Relaxed surfaces of GeFe2O4 (Fd-3m)

Miller indices refer to the conventional cell with roughly a = 8.4 Å. A slab's termination, or an adsorbate's site, needn't be the most stable one. Unless it was free, the lattice is the bulk crystal's, which may come from another functional.

A (100) slab with OH added as an adsorbate (Fe16Ge8HO33, net moment 1 μB), relaxed in r2SCAN+U with the first 15 atoms held:
58
Lattice="0.0124 8.4116 0 -8.4257 0 0 0 0 22.6087" pbc="T T F"
Ge -1.057 1.055 5.725
Fe -6.345 0.119 6.941
O -0.094 0.093 6.895
Fe -4.199 1.989 6.941
O -2.023 2.015 6.893
Fe -1.992 4.189 6.941
Fe -0.115 6.333 6.942
O -6.348 2.115 6.993
O 0.006 4.184 6.994
O -2.113 6.336 6.994
O -4.184 8.404 6.993
O -3.945 3.941 7.074
O -6.587 6.579 7.073
Ge -7.345 3.189 7.954
Ge -3.188 7.33 7.955
Fe -0.015 0.024 8.939
Fe -2.082 2.097 8.937
Fe -4.174 4.159 8.923
Fe -6.376 6.356 8.925
O -6.263 4.269 8.979
O -4.266 6.255 8.984
O -6.305 0.002 9.095
O -4.222 2.108 9.093
O -8.357 2.178 9.068
O -2.113 4.238 9.116
O -0.014 6.301 9.114
O -2.169 8.326 9.079
Ge -5.267 1.059 10.055
Ge -1.049 5.255 10.091
O -4.205 0.023 11.009
O -6.321 2.095 11.014
O -4.154 4.131 11.021
O 0.006 4.198 11.02
O -6.391 6.389 11.014
O -0.062 0.068 11.119
O -2.045 2.041 11.123
Fe -4.244 6.298 11.144
O -2.08 6.298 11.103
Fe -8.369 2.157 11.2
Fe -6.3 4.23 11.195
Fe -2.143 8.374 11.156
Ge -3.129 3.137 12.135
Ge -7.383 7.404 12.145
O -8.15 2.375 13.046
O -2.109 4.243 13.032
O -2.355 8.079 13.01
O -4.173 2.12 13.107
O -4.337 6.234 13.146
O -8.367 6.323 13.092
O -6.311 8.409 13.098
Fe -6.184 2.137 13.179
Fe -8.392 4.329 13.207
O -6.207 4.286 13.23
Fe -2.121 6.21 13.178
Fe -4.315 8.377 13.181
Ge -5.224 5.28 14.385
O -2.133 6.196 14.992
H -1.387 6.736 15.281

A (100) slab with OH added as an adsorbate (Fe16Ge8HO33, net moment 1 μB), relaxed in r2SCAN+U with the first 15 atoms held:
58
Lattice="0.0124 8.4116 0 -8.4257 0 0 0 0 22.6087" pbc="T T F"
Ge -1.057 1.055 5.725
Fe -6.345 0.119 6.941
O -0.094 0.093 6.895
Fe -4.199 1.989 6.941
O -2.023 2.015 6.893
Fe -1.992 4.189 6.941
Fe -0.115 6.333 6.942
O -6.348 2.115 6.993
O 0.006 4.184 6.994
O -2.113 6.336 6.994
O -4.184 8.404 6.993
O -3.945 3.941 7.074
O -6.587 6.579 7.073
Ge -7.345 3.189 7.954
Ge -3.188 7.33 7.955
Fe -0.023 0.021 8.936
Fe -2.089 2.092 8.939
Fe -4.169 4.16 8.922
Fe -6.372 6.354 8.924
O -6.263 4.268 8.982
O -4.272 6.254 8.977
O -4.229 2.106 9.097
O -8.355 2.178 9.071
O -2.113 4.232 9.113
O -0.002 6.299 9.114
O -2.173 8.337 9.072
O -6.299 8.407 9.099
Ge -5.269 1.052 10.055
Ge -1.061 5.267 10.087
O -4.213 0.006 11.011
O -6.324 2.088 11.016
O -4.157 4.138 11.025
O -0.002 4.202 11.017
O -6.386 6.385 11.044
O -0.064 0.07 11.121
O -2.049 2.04 11.119
Fe -4.226 6.287 11.147
O -2.094 6.319 11.06
Fe -8.379 2.164 11.19
Fe -6.305 4.227 11.182
Fe -2.139 8.35 11.176
Ge -3.125 3.138 12.135
Ge -7.406 7.401 12.143
O -8.136 2.377 13.044
O -2.113 4.237 13.033
O -2.364 8.149 13.036
O -4.197 2.137 13.102
O -0.036 6.328 13.052
O -6.322 8.368 13.124
Fe -6.189 2.144 13.174
Fe -8.413 4.319 13.201
O -6.215 4.34 13.224
O -4.192 6.2 13.194
Fe -4.325 8.397 13.164
Fe -2.101 6.248 13.41
Ge -5.208 5.279 14.391
O -1.976 6.036 15.24
H -1.585 6.766 15.728

A (100) slab with OH added as an adsorbate (Fe16Ge8HO33, net moment 1 μB), relaxed in r2SCAN+U with the first 15 atoms held:
58
Lattice="0.0124 8.4116 0 -8.4257 0 0 0 0 22.6087" pbc="T T F"
Ge -1.057 1.055 5.725
Fe -6.345 0.119 6.941
O -0.094 0.093 6.895
Fe -4.199 1.989 6.941
O -2.023 2.015 6.893
Fe -1.992 4.189 6.941
Fe -0.115 6.333 6.942
O -6.348 2.115 6.993
O 0.006 4.184 6.994
O -2.113 6.336 6.994
O -4.184 8.404 6.993
O -3.945 3.941 7.074
O -6.587 6.579 7.073
Ge -7.345 3.189 7.954
Ge -3.188 7.33 7.955
Fe -0.024 0.022 8.95
Fe -4.172 4.156 8.922
Fe -6.367 6.353 8.918
Fe -2.093 2.095 8.951
O -6.256 4.27 8.959
O -4.273 6.25 8.974
O -4.224 2.101 9.091
O -8.36 2.177 9.051
O -2.111 4.237 9.129
O -0.005 6.298 9.106
O -2.176 8.332 9.085
O -6.297 8.403 9.123
Ge -5.252 1.049 10.07
Ge -1.08 5.299 10.091
O -6.241 2.122 11.044
O -4.208 8.39 11.029
O -2.146 2.015 11.134
Fe -8.391 2.088 11.133
O -4.153 4.144 11.061
Fe -6.292 4.194 11.139
O -0.002 4.279 11.063
O -6.388 6.32 11.062
O -2.117 6.321 11.089
O -0.071 8.36 11.138
Fe -4.239 6.273 11.151
Fe -2.128 8.366 11.199
Ge -3.14 3.121 12.16
Ge -7.42 7.336 12.159
O -2.043 4.217 13.028
Fe -0.027 4.251 13.045
O -8.161 2.414 13.116
O -0.057 6.262 13.093
O -2.398 8.145 13.07
O -6.344 8.33 13.131
Fe -6.225 2.148 13.183
O -4.223 2.18 13.18
O -4.214 6.141 13.218
Fe -4.353 8.403 13.173
O -6.377 4.389 13.268
Fe -2.146 6.262 13.445
Ge -5.303 5.309 14.412
O -2.022 6.02 15.267
H -1.562 6.701 15.766

A (100) slab with O added as an adsorbate (Fe16Ge8O33), relaxed in r2SCAN+U with the first 15 atoms held:
57
Lattice="0.0124 8.4116 0 -8.4257 0 0 0 0 22.6087" pbc="T T F"
Ge -1.057 1.055 5.725
Fe -6.345 0.119 6.941
O -0.094 0.093 6.895
Fe -4.199 1.989 6.941
O -2.023 2.015 6.893
Fe -1.992 4.189 6.941
Fe -0.115 6.333 6.942
O -6.348 2.115 6.993
O 0.006 4.184 6.994
O -2.113 6.336 6.994
O -4.184 8.404 6.993
O -3.945 3.941 7.074
O -6.587 6.579 7.073
Ge -7.345 3.189 7.954
Ge -3.188 7.33 7.955
Fe -0.021 0.021 8.937
Fe -2.087 2.093 8.94
Fe -4.17 4.159 8.921
Fe -6.375 6.355 8.926
O -6.263 4.268 8.983
O -4.273 6.254 8.978
O -4.228 2.107 9.097
O -8.356 2.178 9.069
O -2.112 4.23 9.11
O -0.002 6.298 9.112
O -2.173 8.338 9.074
O -6.297 8.409 9.099
Ge -5.268 1.053 10.056
Ge -1.06 5.264 10.084
O -4.212 0.009 11.014
O -6.323 2.089 11.017
O -4.155 4.136 11.022
O -0.004 4.203 11.02
O -6.388 6.385 11.045
O -0.063 0.07 11.12
O -2.049 2.037 11.121
Fe -4.223 6.289 11.14
O -2.096 6.318 11.052
Fe -8.378 2.162 11.19
Fe -6.304 4.229 11.184
Fe -2.14 8.346 11.171
Ge -3.124 3.139 12.135
Ge -7.408 7.4 12.147
O -8.135 2.381 13.041
O -2.111 4.236 13.036
O -0.046 6.33 13.05
O -2.362 8.138 13.037
O -4.197 2.138 13.101
O -6.322 8.372 13.12
Fe -6.19 2.144 13.178
Fe -8.41 4.325 13.2
O -6.217 4.345 13.229
O -4.191 6.202 13.181
Fe -4.325 8.403 13.166
Fe -2.103 6.26 13.432
Ge -5.19 5.274 14.39
O -2.02 6.001 15.228

A (100) slab with O added as an adsorbate (Fe16Ge8O33, net moment 2 μB), relaxed in r2SCAN+U with the first 15 atoms held:
57
Lattice="0.0124 8.4116 0 -8.4257 0 0 0 0 22.6087" pbc="T T F"
Ge -1.057 1.055 5.725
Fe -6.345 0.119 6.941
O -0.094 0.093 6.895
Fe -4.199 1.989 6.941
O -2.023 2.015 6.893
Fe -1.992 4.189 6.941
Fe -0.115 6.333 6.942
O -6.348 2.115 6.993
O 0.006 4.184 6.994
O -2.113 6.336 6.994
O -4.184 8.404 6.993
O -3.945 3.941 7.074
O -6.587 6.579 7.073
Ge -7.345 3.189 7.954
Ge -3.188 7.33 7.955
Fe -0.019 0.022 8.938
Fe -2.084 2.095 8.938
Fe -4.175 4.156 8.921
Fe -6.386 6.353 8.928
O -6.265 4.27 8.982
O -4.276 6.254 8.972
O -4.228 2.104 9.094
O -8.354 2.176 9.07
O -2.114 4.234 9.118
O -0.012 6.3 9.119
O -2.172 8.333 9.073
O -6.298 8.407 9.101
Ge -5.272 1.057 10.056
Ge -1.057 5.258 10.099
O -4.213 0.014 11.009
O -6.32 2.095 11.022
O -4.163 4.129 11.014
O -8.417 4.196 11.016
O -0.061 0.081 11.121
O -2.044 2.036 11.121
Fe -4.243 6.296 11.103
O -2.095 6.309 11.082
O -6.403 6.386 11.053
Fe -8.37 2.168 11.2
Fe -6.303 4.238 11.203
Fe -2.138 8.366 11.165
Ge -3.121 3.141 12.124
Ge -7.428 7.399 12.16
O -2.092 4.229 13.011
O -0.097 6.324 13.022
O -2.355 8.095 13.007
O -4.182 2.129 13.1
O -8.115 2.395 13.051
O -4.088 6.173 13.12
O -6.314 8.352 13.124
Fe -6.177 2.145 13.184
Fe -8.411 4.338 13.219
O -6.169 4.369 13.248
Fe -4.315 8.384 13.168
Fe -2.142 6.244 13.256
Ge -4.991 5.162 14.373
O -2.099 6.16 14.862

A (100) slab with O added as an adsorbate (Fe16Ge8O33), relaxed in r2SCAN+U with the first 15 atoms held:
57
Lattice="0.0124 8.4116 0 -8.4257 0 0 0 0 22.6087" pbc="T T F"
Ge -1.057 1.055 5.725
Fe -6.345 0.119 6.941
O -0.094 0.093 6.895
Fe -4.199 1.989 6.941
O -2.023 2.015 6.893
Fe -1.992 4.189 6.941
Fe -0.115 6.333 6.942
O -6.348 2.115 6.993
O 0.006 4.184 6.994
O -2.113 6.336 6.994
O -4.184 8.404 6.993
O -3.945 3.941 7.074
O -6.587 6.579 7.073
Ge -7.345 3.189 7.954
Ge -3.188 7.33 7.955
Fe -0.019 0.022 8.937
Fe -2.083 2.097 8.939
Fe -4.172 4.157 8.923
Fe -6.381 6.354 8.926
O -6.263 4.269 8.979
O -4.269 6.254 8.978
O -6.308 -0.001 9.097
O -4.223 2.106 9.093
O -8.356 2.177 9.068
O -2.114 4.242 9.12
O -0.013 6.301 9.121
O -2.171 8.327 9.079
Ge -5.268 1.057 10.055
Ge -1.055 5.261 10.103
O -4.208 0.018 11.009
O -6.32 2.094 11.015
O -4.156 4.13 11.018
O -8.418 4.194 11.017
O -6.389 6.386 11.027
O -0.061 0.074 11.118
O -2.044 2.041 11.122
Fe -4.238 6.298 11.121
O -2.08 6.306 11.115
Fe -8.369 2.161 11.197
Fe -6.299 4.231 11.194
Fe -2.141 8.369 11.168
Ge -3.123 3.141 12.133
Ge -7.397 7.402 12.141
O -8.132 2.377 13.045
O -2.101 4.237 13.029
O -0.01 6.313 13.034
O -2.358 8.124 13.023
O -4.182 2.132 13.103
O -4.23 6.205 13.129
O -6.31 8.378 13.107
Fe -6.181 2.139 13.182
Fe -8.392 4.323 13.208
O -6.201 4.324 13.234
Fe -4.316 8.388 13.175
Fe -2.105 6.241 13.302
Ge -5.151 5.257 14.377
O -2.096 6.199 14.925

A (100) slab with O2H added as an adsorbate (Fe16Ge8HO34, net moment 1 μB), relaxed in r2SCAN+U with the first 15 atoms held:
59
Lattice="0.0124 8.4116 0 -8.4257 0 0 0 0 22.6087" pbc="T T F"
Ge -1.057 1.055 5.725
Fe -6.345 0.119 6.941
O -0.094 0.093 6.895
Fe -4.199 1.989 6.941
O -2.023 2.015 6.893
Fe -1.992 4.189 6.941
Fe -0.115 6.333 6.942
O -6.348 2.115 6.993
O 0.006 4.184 6.994
O -2.113 6.336 6.994
O -4.184 8.404 6.993
O -3.945 3.941 7.074
O -6.587 6.579 7.073
Ge -7.345 3.189 7.954
Ge -3.188 7.33 7.955
Fe -0.033 0.011 8.938
Fe -2.097 2.083 8.934
Fe -4.161 4.166 8.924
Fe -6.362 6.356 8.921
O -6.261 4.265 8.974
O -4.27 6.251 8.981
O -6.317 0 9.099
O -4.234 2.111 9.098
O -8.359 2.183 9.073
O -2.105 4.219 9.12
O 0.005 6.285 9.121
O -2.177 8.34 9.07
Ge -5.275 1.056 10.054
Ge -1.056 5.259 10.098
O -4.221 0.021 11.019
O -6.331 2.107 11.008
O -4.155 4.132 11.039
O -2.115 6.319 11.027
O -6.361 6.376 11.023
O -0.063 0.072 11.113
O -2.054 2.029 11.112
Fe -6.297 4.236 11.15
O -0.011 4.201 11.066
Fe -8.395 2.158 11.169
Fe -4.214 6.292 11.187
Fe -2.152 8.338 11.2
Ge -3.125 3.115 12.129
Ge -7.392 7.39 12.121
O -8.165 2.378 13.032
O -2.066 4.197 13.006
O -8.408 6.292 13.005
O -4.211 2.161 13.122
O -2.394 8.161 13.053
O -6.329 8.391 13.096
Fe -6.204 2.127 13.16
O -6.356 4.322 13.226
O -4.315 6.184 13.228
Fe -4.337 8.385 13.176
Fe -0.031 4.279 13.327
Fe -2.087 6.231 13.342
Ge -5.309 5.244 14.39
O -0.313 4.587 15.197
O -1.408 5.536 15.344
H -2.051 4.982 15.807

A (100) slab with O2H added as an adsorbate (Fe16Ge8HO34, net moment 1 μB), relaxed in r2SCAN+U with the first 15 atoms held:
59
Lattice="0.0124 8.4116 0 -8.4257 0 0 0 0 22.6087" pbc="T T F"
Ge -1.057 1.055 5.725
Fe -6.345 0.119 6.941
O -0.094 0.093 6.895
Fe -4.199 1.989 6.941
O -2.023 2.015 6.893
Fe -1.992 4.189 6.941
Fe -0.115 6.333 6.942
O -6.348 2.115 6.993
O 0.006 4.184 6.994
O -2.113 6.336 6.994
O -4.184 8.404 6.993
O -3.945 3.941 7.074
O -6.587 6.579 7.073
Ge -7.345 3.189 7.954
Ge -3.188 7.33 7.955
Fe -0.017 0.026 8.938
Fe -2.082 2.092 8.936
Fe -4.174 4.159 8.922
Fe -6.375 6.355 8.923
O -6.261 4.268 8.978
O -4.264 6.254 8.983
O -6.306 0.003 9.097
O -4.223 2.108 9.096
O -8.356 2.182 9.07
O -2.112 4.235 9.123
O -0.014 6.3 9.12
O -2.17 8.324 9.082
Ge -5.269 1.06 10.058
Ge -1.042 5.247 10.099
O -4.202 0.023 11.011
O -6.323 2.096 11.02
O -4.169 4.127 11.019
O -8.414 4.198 11.035
O -6.377 6.389 11.008
O -0.059 0.082 11.107
O -2.05 2.036 11.121
Fe -4.246 6.3 11.144
O -2.09 6.292 11.104
Fe -8.372 2.176 11.209
Fe -6.311 4.231 11.198
Fe -2.138 8.376 11.172
Ge -3.149 3.119 12.119
Ge -7.38 7.413 12.119
O -2.124 4.215 13.011
O -8.373 6.327 13.038
O -2.343 8.064 13.022
O -4.182 2.106 13.106
O -8.149 2.362 13.06
Fe -2.086 6.163 13.148
O -6.299 8.388 13.096
Fe -6.19 2.126 13.183
O -6.226 4.284 13.236
O -4.304 6.207 13.162
Fe -4.3 8.364 13.173
Fe -0.008 4.301 13.329
Ge -5.27 5.302 14.377
O -2.029 6.043 14.966
O -0.834 5.32 15.321
H -0.203 6.054 15.39

A (100) slab with O2H added as an adsorbate (Fe16Ge8HO34, net moment 1 μB), relaxed in r2SCAN+U with the first 15 atoms held:
59
Lattice="0.0124 8.4116 0 -8.4257 0 0 0 0 22.6087" pbc="T T F"
Ge -1.057 1.055 5.725
Fe -6.345 0.119 6.941
O -0.094 0.093 6.895
Fe -4.199 1.989 6.941
O -2.023 2.015 6.893
Fe -1.992 4.189 6.941
Fe -0.115 6.333 6.942
O -6.348 2.115 6.993
O 0.006 4.184 6.994
O -2.113 6.336 6.994
O -4.184 8.404 6.993
O -3.945 3.941 7.074
O -6.587 6.579 7.073
Ge -7.345 3.189 7.954
Ge -3.188 7.33 7.955
Fe -0.022 0.022 8.938
Fe -2.085 2.094 8.932
Fe -4.178 4.158 8.92
Fe -6.382 6.349 8.928
O -6.265 4.27 8.986
O -4.274 6.256 8.981
O -4.23 2.106 9.091
O -8.351 2.177 9.072
O -2.112 4.234 9.112
O -0.008 6.301 9.113
O -2.171 8.331 9.072
O -6.302 8.406 9.102
Ge -5.274 1.058 10.053
Ge -1.055 5.26 10.087
O -4.21 0.021 11.005
O -6.317 2.095 11.024
O -4.152 4.133 11.012
O 0.005 4.205 11.023
O -0.069 0.071 11.125
O -2.041 2.035 11.095
Fe -4.236 6.304 11.13
O -2.088 6.307 11.075
O -6.411 6.383 11.057
Fe -8.364 2.163 11.196
Fe -6.288 4.237 11.241
Fe -2.144 8.355 11.166
Ge -3.124 3.121 12.099
Ge -7.418 7.409 12.163
O -8.122 2.385 13.045
O -2.093 4.191 13.027
O -2.343 8.162 13.033
O -4.168 2.134 13.105
O -4.193 6.239 13.133
O -0.054 6.335 13.089
O -6.324 8.387 13.112
Fe -6.166 2.17 13.196
Fe -8.343 4.33 13.198
Fe -4.32 8.407 13.161
O -6.161 4.33 13.289
Fe -2.12 6.261 13.339
Ge -5.307 5.522 14.434
H -2.871 4.108 14.611
O -2.36 5.829 15.189
O -3.254 4.699 15.305

A (100) slab with O2H added as an adsorbate (Fe16Ge8HO34, net moment 1 μB), relaxed in r2SCAN+U with the first 15 atoms held:
59
Lattice="0.0124 8.4116 0 -8.4257 0 0 0 0 22.6087" pbc="T T F"
Ge -1.057 1.055 5.725
Fe -6.345 0.119 6.941
O -0.094 0.093 6.895
Fe -4.199 1.989 6.941
O -2.023 2.015 6.893
Fe -1.992 4.189 6.941
Fe -0.115 6.333 6.942
O -6.348 2.115 6.993
O 0.006 4.184 6.994
O -2.113 6.336 6.994
O -4.184 8.404 6.993
O -3.945 3.941 7.074
O -6.587 6.579 7.073
Ge -7.345 3.189 7.954
Ge -3.188 7.33 7.955
Fe -2.09 2.095 8.946
Fe -4.175 4.153 8.921
Fe -6.375 6.351 8.92
Fe -0.023 0.024 8.951
O -6.257 4.272 8.965
O -4.276 6.252 8.977
O -4.226 2.102 9.086
O -8.357 2.177 9.052
O -2.11 4.239 9.128
O -0.009 6.299 9.104
O -2.174 8.326 9.083
O -6.299 8.404 9.127
Ge -5.256 1.056 10.07
Ge -1.074 5.294 10.09
O -6.236 2.132 11.049
O -4.151 4.14 11.05
O -4.204 8.405 11.024
O -2.138 2.013 11.112
Fe -8.383 2.089 11.143
O -8.418 4.281 11.063
O -6.407 6.314 11.071
Fe -4.247 6.289 11.136
O -2.115 6.309 11.099
O -0.077 8.357 11.137
Fe -6.286 4.201 11.17
Fe -2.132 8.37 11.193
Ge -3.137 3.112 12.134
Ge -7.431 7.344 12.172
O -2.03 4.179 13.031
Fe -8.376 4.258 13.048
O -8.146 2.414 13.118
O -0.071 6.264 13.12
O -2.376 8.152 13.069
O -6.346 8.343 13.116
Fe -4.359 0.001 13.172
Fe -6.202 2.173 13.199
O -4.196 2.178 13.183
O -4.222 6.193 13.159
O -6.333 4.379 13.308
Fe -2.16 6.261 13.373
Ge -5.38 5.538 14.439
H -2.87 4.065 14.761
O -2.36 5.824 15.219
O -3.267 4.713 15.379

A (100) slab with O2H added as an adsorbate (Fe16Ge8HO34, net moment 1 μB), relaxed in r2SCAN+U with the first 15 atoms held:
59
Lattice="0.0124 8.4116 0 -8.4257 0 0 0 0 22.6087" pbc="T T F"
Ge -1.057 1.055 5.725
Fe -6.345 0.119 6.941
O -0.094 0.093 6.895
Fe -4.199 1.989 6.941
O -2.023 2.015 6.893
Fe -1.992 4.189 6.941
Fe -0.115 6.333 6.942
O -6.348 2.115 6.993
O 0.006 4.184 6.994
O -2.113 6.336 6.994
O -4.184 8.404 6.993
O -3.945 3.941 7.074
O -6.587 6.579 7.073
Ge -7.345 3.189 7.954
Ge -3.188 7.33 7.955
Fe -0.021 0.024 8.937
Fe -2.085 2.091 8.939
Fe -4.176 4.161 8.921
Fe -6.376 6.357 8.926
O -6.262 4.269 8.981
O -4.266 6.254 8.985
O -6.309 0.003 9.097
O -4.224 2.109 9.093
O -8.357 2.178 9.068
O -2.114 4.235 9.113
O -0.013 6.302 9.112
O -2.173 8.324 9.083
Ge -5.269 1.06 10.055
Ge -1.05 5.255 10.085
O -4.206 0.026 11.011
O -6.32 2.098 11.017
O -4.15 4.133 11.024
O 0.002 4.196 11.016
O -6.39 6.392 11.014
O -0.072 0.075 11.113
O -2.05 2.035 11.122
O -2.081 6.294 11.099
Fe -8.369 2.16 11.199
Fe -6.295 4.234 11.206
Fe -4.244 6.302 11.152
Fe -2.147 8.365 11.178
Ge -3.139 3.123 12.128
Ge -7.396 7.411 12.133
O -8.148 2.383 13.046
O -2.366 8.08 13.035
O -6.335 0 13.087
O -4.174 2.12 13.123
O -2.109 4.199 13.062
O -8.381 6.316 13.06
Fe -6.186 2.148 13.188
Fe -8.363 4.337 13.196
O -6.194 4.292 13.244
Fe -2.14 6.189 13.192
O -4.334 6.252 13.157
Fe -4.324 8.392 13.174
Ge -5.423 5.492 14.391
H -2.702 4.23 15.015
O -2.018 5.968 15.015
O -2.988 5.044 15.477

A (100) slab with O2H added as an adsorbate (Fe16Ge8HO34, net moment 1 μB), relaxed in r2SCAN+U with the first 15 atoms held:
59
Lattice="0.0124 8.4116 0 -8.4257 0 0 0 0 22.6087" pbc="T T F"
Ge -1.057 1.055 5.725
Fe -6.345 0.119 6.941
O -0.094 0.093 6.895
Fe -4.199 1.989 6.941
O -2.023 2.015 6.893
Fe -1.992 4.189 6.941
Fe -0.115 6.333 6.942
O -6.348 2.115 6.993
O 0.006 4.184 6.994
O -2.113 6.336 6.994
O -4.184 8.404 6.993
O -3.945 3.941 7.074
O -6.587 6.579 7.073
Ge -7.345 3.189 7.954
Ge -3.188 7.33 7.955
Fe -0.023 0.023 8.936
Fe -2.086 2.097 8.935
Fe -4.17 4.162 8.921
Fe -6.371 6.352 8.923
O -6.262 4.268 8.979
O -4.271 6.254 8.975
O -4.229 2.107 9.099
O -8.355 2.179 9.07
O -2.113 4.235 9.122
O -0.002 6.299 9.12
O -2.174 8.337 9.073
O -6.299 8.408 9.097
Ge -5.271 1.051 10.054
Ge -1.051 5.26 10.099
O -4.215 0.001 11.009
O -6.324 2.086 11.019
O -4.174 4.141 11.022
O -8.416 4.2 11.026
O -6.377 6.387 11.039
O -0.065 0.08 11.112
O -2.057 2.034 11.112
O -2.094 6.319 11.065
Fe -8.38 2.182 11.198
Fe -6.32 4.228 11.185
Fe -4.235 6.283 11.151
Fe -2.137 8.362 11.169
Ge -3.14 3.129 12.119
Ge -7.405 7.405 12.128
O -2.125 4.226 13.001
O -0.038 6.327 13.008
O -2.368 8.14 13.033
O -4.203 2.129 13.094
O -8.137 2.358 13.051
O -6.319 8.361 13.119
Fe -6.195 2.135 13.174
O -6.215 4.338 13.226
O -4.173 6.198 13.228
Fe -4.327 8.393 13.16
Fe -0.018 4.289 13.341
Fe -2.072 6.241 13.326
Ge -5.207 5.258 14.392
O -1.795 5.926 15.195
O -0.692 4.989 15.343
H -0.051 5.554 15.796

A (100) slab with OH added as an adsorbate (Fe16Ge8HO33, net moment 1 μB), relaxed in r2SCAN+U with the first 15 atoms held:
58
Lattice="0.0124 8.4116 0 -8.4257 0 0 0 0 22.6087" pbc="T T F"
Ge -1.057 1.055 5.725
Fe -6.345 0.119 6.941
O -0.094 0.093 6.895
Fe -4.199 1.989 6.941
O -2.023 2.015 6.893
Fe -1.992 4.189 6.941
Fe -0.115 6.333 6.942
O -6.348 2.115 6.993
O 0.006 4.184 6.994
O -2.113 6.336 6.994
O -4.184 8.404 6.993
O -3.945 3.941 7.074
O -6.587 6.579 7.073
Ge -7.345 3.189 7.954
Ge -3.188 7.33 7.955
Fe -0.018 0.013 8.943
Fe -4.162 4.162 8.921
Fe -6.359 6.362 8.919
Fe -2.095 2.078 8.958
O -6.26 4.269 8.976
O -4.274 6.245 8.962
O -6.309 0.01 9.104
O -4.244 2.109 9.128
O -8.348 2.179 9.083
O -2.105 4.211 9.091
O -8.415 6.292 9.123
O -2.171 8.341 9.051
Ge -5.312 1.084 10.091
Ge -1.055 5.242 10.07
O -8.411 4.211 11.031
O -2.125 6.232 11.046
O -4.292 0.008 11.063
O -8.385 0.081 11.129
O -6.336 2.122 11.085
O -2.022 2.146 11.142
O -4.15 4.153 11.059
Fe -4.202 6.29 11.148
O -6.329 6.386 11.061
Fe -2.091 8.383 11.134
Fe -8.385 2.14 11.197
Fe -6.288 4.235 11.153
Ge -3.132 3.141 12.162
Ge -7.349 7.418 12.154
Fe -4.268 0.031 13.046
O -4.233 2.047 13.029
O -6.282 0.066 13.088
O -8.162 2.403 13.07
O -8.345 6.347 13.129
O -2.418 8.152 13.118
O -6.159 4.219 13.212
O -2.188 4.22 13.185
Fe 0.002 4.358 13.174
Fe -2.151 6.218 13.185
O -4.397 6.372 13.274
Fe -6.281 2.147 13.443
Ge -5.328 5.301 14.413
O -6.04 2.035 15.267
H -6.75 1.627 15.773

A (100) slab with O added as an adsorbate (Fe16Ge8O33, net moment 2 μB), relaxed in r2SCAN+U with the first 15 atoms held:
57
Lattice="0.0124 8.4116 0 -8.4257 0 0 0 0 22.6087" pbc="T T F"
Ge -1.057 1.055 5.725
Fe -6.345 0.119 6.941
O -0.094 0.093 6.895
Fe -4.199 1.989 6.941
O -2.023 2.015 6.893
Fe -1.992 4.189 6.941
Fe -0.115 6.333 6.942
O -6.348 2.115 6.993
O 0.006 4.184 6.994
O -2.113 6.336 6.994
O -4.184 8.404 6.993
O -3.945 3.941 7.074
O -6.587 6.579 7.073
Ge -7.345 3.189 7.954
Ge -3.188 7.33 7.955
Fe -0.024 0.025 8.948
Fe -2.082 2.08 8.941
Fe -4.144 4.178 8.919
O -6.26 4.284 8.947
Fe -6.345 6.405 8.929
O -4.277 6.251 8.971
O -6.308 0.023 9.106
O -4.225 2.108 9.128
O -8.343 2.179 9.08
O -2.109 4.228 9.087
O 0.009 6.309 9.113
O -2.168 8.332 9.079
Ge -5.256 1.047 10.101
Ge -1.074 5.279 10.055
O -6.319 2.091 11.048
Fe -6.354 4.22 10.99
O -4.126 4.168 11.016
O -0.051 4.2 11
O -2.115 6.31 11.038
O -4.202 8.354 11.012
O -2.024 2.022 11.12
O -6.386 6.452 11.071
O -0.075 0.075 11.161
Fe -8.331 2.142 11.218
Fe -2.152 8.349 11.211
Fe -4.28 6.244 11.272
Ge -3.135 3.1 12.103
Ge -7.405 7.433 12.213
O -4.262 2.028 12.885
O -6.349 4.324 12.923
O -6.345 0.08 13.147
O -8.079 2.374 13.086
O -2.143 4.139 13.106
Fe -0.046 4.344 13.134
O -0.002 6.349 13.134
O -2.434 8.076 13.059
Fe -2.188 6.135 13.216
Fe -4.369 8.29 13.193
Fe -6.156 2.32 13.422
O -4.29 6.046 13.468
Ge -5.475 4.968 14.38
O -5.451 3.284 14.984

A (100) slab with O2H added as an adsorbate (Fe16Ge8HO34, net moment 1 μB), relaxed in r2SCAN+U with the first 15 atoms held:
59
Lattice="0.0124 8.4116 0 -8.4257 0 0 0 0 22.6087" pbc="T T F"
Ge -1.057 1.055 5.725
Fe -6.345 0.119 6.941
O -0.094 0.093 6.895
Fe -4.199 1.989 6.941
O -2.023 2.015 6.893
Fe -1.992 4.189 6.941
Fe -0.115 6.333 6.942
O -6.348 2.115 6.993
O 0.006 4.184 6.994
O -2.113 6.336 6.994
O -4.184 8.404 6.993
O -3.945 3.941 7.074
O -6.587 6.579 7.073
Ge -7.345 3.189 7.954
Ge -3.188 7.33 7.955
Fe -0.027 0.007 8.939
Fe -2.104 2.077 8.939
Fe -4.162 4.164 8.925
Fe -6.363 6.373 8.926
O -6.265 4.262 8.982
O -4.272 6.252 8.981
O -6.315 0.019 9.112
O -4.248 2.11 9.111
O -8.345 2.174 9.079
O -2.109 4.212 9.095
O 0.002 6.287 9.098
O -2.174 8.34 9.069
Ge -5.268 1.053 10.091
Ge -1.058 5.253 10.06
O -4.206 0.002 11.021
O -4.134 4.141 11.027
O -0.027 4.195 11.021
O -2.095 6.308 11.017
O -6.393 6.389 11.018
O -0.076 0.051 11.116
O -2.06 2.04 11.13
O -6.307 2.08 11.108
Fe -6.315 4.243 11.125
Fe -8.41 2.153 11.156
Fe -4.232 6.289 11.188
Fe -2.151 8.353 11.202
Ge -7.408 7.383 12.147
Ge -3.146 3.124 12.159
O -8.135 2.335 13.003
O -2.368 8.136 13.049
O -4.238 2.124 13.102
O -2.119 4.168 13.123
O -6.21 4.301 13.121
O -8.396 6.303 13.11
O -6.322 8.392 13.069
Fe -6.242 2.128 13.186
Fe -8.354 4.3 13.229
O -4.288 6.209 13.219
Fe -2.12 6.172 13.18
Fe -4.327 8.387 13.195
Ge -5.271 5.213 14.366
O -6.352 2.207 15.024
H -8.158 2.417 15.466
O -7.412 3.04 15.474
